Relaxed structures from a DFT study of the gas-phase reaction MoOF4 + Si(OH)3(Si(OH)3) → MoO(Si(OH)3)F3 + SiF(OH)3; second reactant: a molecular model of an oxygen vacancy, surface modeled: silica

They can include metastable forms and fragments. Learned potentials proposed many of the starting structures.

A free molecule (3 F, 3 H, 1 Mo, 4 O and 1 Si atoms, singlet), relaxed in ωB97X-D3(BJ):
12
pbc="F F F"
Mo 0.633 1.065 1.059
F 2.241 0.894 1.978
F -0.169 -0.191 2.186
F 1.52 1.399 -0.539
O -0.866 0.155 -1.973
H -1.71 0.619 -1.978
Si -0.396 -0.573 -0.599
O -1.642 -1.357 0.084
H -1.58 -1.518 1.033
O 0.869 -1.559 -0.89
H 1.559 -1.234 -1.48
O -0.459 2.301 1.119

The products' complex (4 F, 6 H, 1 Mo, 7 O and 2 Si atoms, singlet), relaxed in ωB97X-D3(BJ):
20
pbc="F F F"
Mo 0.144 1.693 0.641
F 1.352 -1.595 -1.381
F 1.154 1.278 -0.893
F -1.124 1.328 1.929
F 1.755 1.416 1.616
O -0.259 3.236 0.225
O 0.352 -0.72 0.858
H -0.549 -1.091 0.769
Si 1.595 -1.596 0.19
O 2.981 -0.905 0.625
H 2.928 0.004 0.956
O 1.523 -3.157 0.616
H 1.967 -3.42 1.428
Si -1.65 0.622 -0.857
O -2.149 -0.752 -0.079
H -3 -0.695 0.371
O -1.034 0.275 -2.314
H -0.082 0.118 -2.361
O -2.989 1.549 -0.959
H -2.914 2.41 -1.382

The reactants' complex (4 F, 6 H, 1 Mo, 7 O and 2 Si atoms, singlet), relaxed in ωB97X-D3(BJ):
20
pbc="F F F"
Mo -0.816 -0.532 2.52
F -2.028 0.845 2.624
F 0.67 -1.555 2.018
F 0.271 0.346 3.721
F -1.501 -0.957 0.846
O -1.564 -1.626 3.477
O -0.827 -1.241 -2.203
H -0.85 -1.971 -2.831
Si 0.63 -0.72 -1.658
O 1.473 -1.78 -0.744
H 1.243 -1.879 0.189
O 1.576 -0.416 -2.968
H 2.519 -0.574 -2.852
Si 0.027 1.222 -0.529
O -1.519 1.622 -0.866
H -2.088 0.886 -1.123
O 0.259 1.004 1.133
H 0.694 1.742 1.579
O 0.98 2.536 -0.763
H 0.852 3.047 -1.568
